Relaxed crystal structures

Ba(N3)2 (C2/m), relaxed in r2SCAN:
{"group": "I2/m", "cell": {"a": 4.771, "b": 4.738, "c": 10.971, "beta": 99.52}, "sites": [["Ba", "2a", 0, 0, 0], ["N", "4i", 0.5106, 0, 0.25], ["N", "4i", 0.5652, 0, 0.1497], ["N", "4i", 0.4504, 0, 0.3495]]}

RbN3 (C2/m), relaxed in r2SCAN:
{"group": "C2/m", "cell": {"a": 5.286, "b": 5.288, "c": 5.464, "beta": 98.01}, "sites": [["Rb", "2a", 0, 0, 0], ["N", "2d", 0.5, 0, 0.5], ["N", "4i", 0.4483, 0, 0.7025]]}

CsN3 (R-3m), relaxed in r2SCAN:
{"group": "R-3m", "cell": {"a": 5.839, "c": 8.627}, "sites": [["Cs", "3a", 0, 0, 0], ["N", "3b", 0, 0, 0.5], ["N", "6c", 0, 0, 0.3634]]}

CsN3 (C2/m), relaxed in r2SCAN:
{"group": "C2/m", "cell": {"a": 6.907, "b": 5.834, "c": 4.248, "beta": 98.53}, "sites": [["Cs", "2a", 0, 0, 0], ["N", "2d", 0.5, 0, 0.5], ["N", "4i", 0.3599, 0, 0.6279]]}
